Relaxed structures: Zr4N4AtI3

The I and At atoms of Zr4N4AtI3 were arranged in different patterns on the sites that they share. All patterns used one cell of 24 atoms with 8 of these sites, and the atoms and the lattice relaxed.

Zr4N4AtI3 (Fmm2), relaxed in r2SCAN+D3(BJ) (VASP):
{"group": "Fmm2", "cell": {"a": 7.518, "b": 8.208, "c": 19.093}, "sites": [["At", "4a", 0, 0, 0.0801], ["I", "4a", 0, 0, 0.5855], ["I", "8b", 0.25, 0.25, 0.4155], ["N", "4a", 0, 0, 0.2623], ["N", "4a", 0, 0, 0.7627], ["N", "8b", 0.25, 0.25, 0.2384], ["Zr", "8c", 0, 0.25, 0.295], ["Zr", "8d", 0.2499, 0, 0.7058]]}

Zr4N4AtI3 (P-1), relaxed in rev-vdW-DF2 (VASP):
{"group": "P-1", "cell": {"a": 7.524, "b": 8.232, "c": 10.375, "alpha": 113.34, "beta": 90.03, "gamma": 90.03}, "sites": [["At", "2i", 0.3745, 0.7067, 0.1593], ["I", "2i", 0.1251, 0.7921, 0.8311], ["I", "2i", 0.1252, 0.2905, 0.8303], ["I", "2i", 0.3747, 0.2101, 0.169], ["N", "2i", 0.1249, 0.6124, 0.4753], ["N", "2i", 0.1249, 0.1124, 0.4746], ["N", "2i", 0.3749, 0.8871, 0.5244], ["N", "2i", 0.375, 0.3875, 0.5247], ["Zr", "2i", 0.1247, 0.8304, 0.4109], ["Zr", "2i", 0.1248, 0.3304, 0.4107], ["Zr", "2i", 0.3748, 0.1694, 0.5888], ["Zr", "2i", 0.3749, 0.6695, 0.589]]}

Zr4N4AtI3 (Amm2), relaxed in r2SCAN+D3(BJ) (VASP):
{"group": "Amm2", "cell": {"a": 3.76, "b": 8.208, "c": 19.1}, "sites": [["At", "2b", 0.5, 0, 0.3311], ["I", "2b", 0.5, 0, 0.8357], ["I", "4d", 0, 0.2493, 0.6659], ["N", "2b", 0.5, 0, 0.0128], ["N", "2b", 0.5, 0, 0.513], ["N", "4d", 0, 0.2497, 0.9889], ["Zr", "2a", 0, 0, 0.4563], ["Zr", "2a", 0, 0, 0.9561], ["Zr", "4e", 0.5, 0.25, 0.0455]]}

Zr4N4AtI3 (Amm2), relaxed in rev-vdW-DF2 (VASP):
{"group": "Amm2", "cell": {"a": 3.763, "b": 8.231, "c": 19.028}, "sites": [["At", "2b", 0.5, 0, 0.3306], ["I", "2b", 0.5, 0, 0.8351], ["I", "4d", 0, 0.2487, 0.6664], ["N", "2b", 0.5, 0, 0.0132], ["N", "2b", 0.5, 0, 0.5134], ["N", "4d", 0, 0.2497, 0.9885], ["Zr", "2a", 0, 0, 0.4564], ["Zr", "2a", 0, 0, 0.9562], ["Zr", "4e", 0.5, 0.25, 0.0454]]}

Zr4N4AtI3 (Pmm2), relaxed in r2SCAN+D3(BJ) (VASP):
{"group": "Pmm2", "cell": {"a": 4.104, "b": 7.516, "c": 9.553}, "sites": [["At", "1b", 0, 0.5, 0.3384], ["I", "1a", 0, 0, 0.328], ["I", "2h", 0.5, 0.2499, 0.6682], ["N", "1a", 0, 0, 0.9737], ["N", "1b", 0, 0.5, 0.9746], ["N", "2h", 0.5, 0.2499, 0.0222], ["Zr", "1c", 0.5, 0, 0.9088], ["Zr", "1d", 0.5, 0.5, 0.9094], ["Zr", "2g", 0, 0.2497, 0.0876]]}

Zr4N4AtI3 (Pmm2), relaxed in rev-vdW-DF2 (VASP):
{"group": "Pmm2", "cell": {"a": 4.116, "b": 7.524, "c": 9.518}, "sites": [["At", "1b", 0, 0.5, 0.3393], ["I", "1a", 0, 0, 0.3291], ["I", "2h", 0.5, 0.2498, 0.6672], ["N", "1a", 0, 0, 0.9728], ["N", "1b", 0, 0.5, 0.9738], ["N", "2h", 0.5, 0.2498, 0.023], ["Zr", "1c", 0.5, 0, 0.9089], ["Zr", "1d", 0.5, 0.5, 0.9095], ["Zr", "2g", 0, 0.2496, 0.0874]]}
